Relaxed surfaces of Mg2BrI6As (P-3)

Miller indices refer to the conventional cell with roughly a = 8.2 Å, c = 15.2 Å. A slab's termination, or an adsorbate's site, needn't be the most stable one. Unless it was free, the lattice is the bulk crystal's, which may come from another functional.

A (0001) slab (2 As, 2 Br, 12 I and 4 Mg atoms), relaxed in r2SCAN with the first 8 atoms held:
20
Lattice="8.1522 0 0 -4.0761 7.06 0 0 0 24.9802" pbc="T T F"
Br 4.076 2.353 10.257
I -0.023 2.343 10.588
I -2.035 5.909 10.588
I 2.059 5.868 10.588
I 5.259 0.386 14.336
I 1.781 2.312 14.336
I 5.188 4.362 14.336
As 4.076 2.353 15.554
I 2.028 1.175 7.153
I 6.12 1.169 7.153
I 4.08 4.716 7.153
Br 0 4.707 7.499
Mg 0 0 8.868
Mg 4.083 0.005 8.874
Mg 2.039 3.522 8.874
Mg 6.107 3.533 8.874
As 0 4.707 16.631
I -1.116 2.689 17.827
I 2.305 4.749 17.827
I -1.189 6.681 17.827

A (0001) slab (2 As, 2 Br, 12 I and 4 Mg atoms), relaxed in r2SCAN:
20
Lattice="8.1522 0 0 -4.0761 7.06 0 0 0 27.6797" pbc="T T F"
As 0 4.707 7.211
I -0.764 2.526 8.339
I 2.27 5.135 8.339
I -1.506 6.459 8.339
I 2.02 1.189 12.126
I 6.113 1.155 12.126
I 4.096 4.716 12.126
Br 0 4.707 12.457
Mg 0 0 13.84
Mg 4.076 0 13.84
Mg -2.038 3.53 13.84
Mg 2.038 3.53 13.84
Br 4.076 2.353 15.222
I -0.02 2.344 15.553
I -2.037 5.905 15.553
I 2.056 5.871 15.553
I 5.582 0.601 19.341
I 1.806 1.925 19.341
I 4.84 4.534 19.341
As 4.076 2.353 20.469

A (10-13) slab (6 As, 6 Br, 36 I and 12 Mg atoms), relaxed in r2SCAN with the first 22 atoms held:
60
Lattice="8.1522 0 0 4.0761 25.6162 0 0 0 28.4194" pbc="T T F"
I 5.857 7.251 12.463
I 2.893 12.817 12.891
As 4.076 10.505 12.99
Br 8.152 24.769 13.038
I 4.099 19.144 13.119
Mg 4.076 22.046 13.218
Mg 8.152 22.046 13.218
I 4.053 24.947 13.317
As 8.152 7.97 13.447
Br 8.152 19.322 13.398
I 1.183 5.658 13.546
I 6.371 11.225 13.974
I 2.964 9.53 15.127
I 6.111 16.196 15.125
I 10.17 16.23 15.102
Mg 6.114 19.127 15.204
Mg 10.19 19.127 15.204
I 5.188 3.108 15.281
I 10.211 22.024 15.306
I 6.117 22.058 15.283
I 1.781 1.413 16.434
I 6.969 6.979 16.862
I 6.171 2.827 7.409
I 5.298 14.194 7.429
I 2.045 3.059 7.532
I 9.947 12.557 8.482
I 8.161 25.018 9.103
Mg 4.113 2.229 9.181
Mg 8.18 2.15 9.23
As 8.112 15.654 9.401
Br 4.09 25.148 9.425
As 4.075 13.24 9.516
I 6.842 17.891 9.546
I 5.189 10.89 9.675
I 10.418 16.359 10.392
I 6.108 22.072 11.131
I 10.195 22.068 11.14
Mg 10.174 25.002 11.24
I 6.124 2.343 11.33
I 9.268 8.979 11.327
Mg 6.134 24.993 11.25
I 2.099 2.268 11.386
I 7.1 14.354 11.392
As 8.188 4.69 16.97
I 8.19 13.186 17.048
Br 4.078 18.914 17.009
Mg 8.151 16.145 17.186
Mg 4.077 16.177 17.174
Br 4.092 13.507 17.268
I 8.146 19.07 17.298
As 4.067 2.17 17.409
I 9.314 25.501 17.602
I 2.342 5.443 17.885
I 7.101 3.718 19.112
Mg 6.147 13.331 19.193
Mg 10.202 13.333 19.197
I 6.12 16.163 19.295
I 10.203 16.171 19.285
Br 8.172 12.804 20.724
I 4.099 12.279 20.781

A (01-13) slab (6 As, 6 Br, 36 I and 12 Mg atoms), relaxed in r2SCAN with the first 24 atoms held:
60
Lattice="8.1522 0 0 -4.0761 25.6162 0 0 0 26.2401" pbc="T T F"
I -1.183 11.189 11.131
I 2.018 17.83 11.115
I -2.041 17.863 11.138
I 1.112 5.303 11.341
As 0 7.649 11.464
I 4.053 24.643 11.605
Br 0 24.448 11.873
I 2.295 12.781 12.214
Mg -2.038 22.698 12.354
Mg 2.038 22.698 12.354
I 5.857 6.998 12.494
Br 4.076 20.947 12.836
I 0.023 20.752 13.104
As 0 12.13 13.244
I -1.112 14.476 13.367
I 2.041 1.916 13.57
I 6.135 1.949 13.593
I 1.183 8.59 13.577
Mg 0 0 14.34
Mg 4.076 0 14.34
I 2.893 17.026 15.102
I -2.059 23.667 15.086
I 2.035 23.7 15.109
I 5.188 11.141 15.312
I 2.883 5.838 7.21
I -0.01 18.74 7.52
I 5.365 0.08 7.825
As 4.174 2.367 7.875
Br 4.074 18.657 7.917
I 4.063 14.938 8.199
I 6.289 7.614 8.311
Mg -2.034 16.82 8.504
Mg 2 16.808 8.488
Br -0.021 15.191 8.611
I 1.968 1.765 9.047
As 4.047 6.785 9.332
I 2.792 9.046 9.593
I -2.015 21.72 9.601
I 2.02 21.708 9.59
I 5.507 3.54 9.759
Mg -0.002 19.775 10.315
Mg 4.072 19.798 10.344
As 4.019 13.441 15.443
I 4.038 4.935 15.453
Br -0.01 4.703 15.677
I -1.535 18.193 15.994
Mg 2.037 2.973 16.303
Mg 6.093 2.981 16.306
I 1.718 12.746 16.424
Br 4.069 1.242 16.803
I 0.001 1.051 17.078
As 4.316 17.875 17.089
I 3.475 20.31 17.241
I 5.171 14.352 17.589
I 6.143 7.878 17.937
Mg 0.008 5.951 17.968
Mg 4.07 6.023 18.048
I 2.019 7.899 17.975
I 2.048 4.083 19.019
I 6.081 4.079 19.011

A (10-12) slab (6 As, 6 Br, 36 I and 12 Mg atoms), relaxed in r2SCAN with the first 32 atoms held:
60
Lattice="8.1522 0 0 0 20.1735 0 0 0 31.0238" pbc="T T F"
Mg 2.038 2.878 11.732
Mg 6.114 2.878 11.732
I 6.371 15.062 12.081
I 2.018 0.018 12.202
As 0 11.767 12.205
I 6.111 20.163 12.231
I 1.183 9.521 12.758
Br 4.076 3.043 13.54
I 2.964 13.627 13.545
I 8.129 3.272 13.779
Mg 0 0.408 14.253
Mg 4.076 0.408 14.253
I 0.023 17.717 14.727
I 5.188 7.361 14.961
Br 4.076 17.946 14.966
I 6.969 11.468 15.749
I 2.041 0.826 16.275
I 6.135 0.798 16.304
As 0 9.222 16.301
I 1.781 5.927 16.425
Mg 2.038 18.11 16.774
Mg 6.114 18.11 16.774
I 2.295 10.121 17.124
As 4.076 6.826 17.248
I 6.094 15.25 17.245
I 2.035 15.222 17.273
I 5.259 4.579 17.8
I 7.04 8.686 18.588
Br 0 18.275 18.583
I 4.053 18.504 18.821
Mg 0 15.64 19.295
Mg 4.076 15.64 19.295
I 6.161 5.452 7.255
I 2.036 5.626 7.309
Mg 4.105 5.218 9.111
Mg 0.016 5.159 9.173
I 4.086 2.447 9.64
Br 0.005 2.639 9.917
I 1.09 12.28 9.91
I 2.917 16.338 10.639
I 2.088 5.737 11.249
I 6.117 5.784 11.193
As 4.084 14.133 11.273
I 5.839 10.853 11.451
I 1.077 3.339 19.587
I 4.106 12.704 19.798
Br 0.012 13.055 19.947
I 2.95 7.105 20.583
I 5.886 1.616 20.96
As 4.085 4.84 21.197
I 2.042 16.081 21.366
I 6.123 16.09 21.353
As 0.041 2.493 21.798
Mg 2.069 13.29 21.865
Mg 6.116 13.298 21.868
I 1.287 0.263 22.131
I 6.369 5.727 22.055
I 2.883 4.305 23.438
Br 4.091 13.099 23.476
I 0.016 12.612 23.641
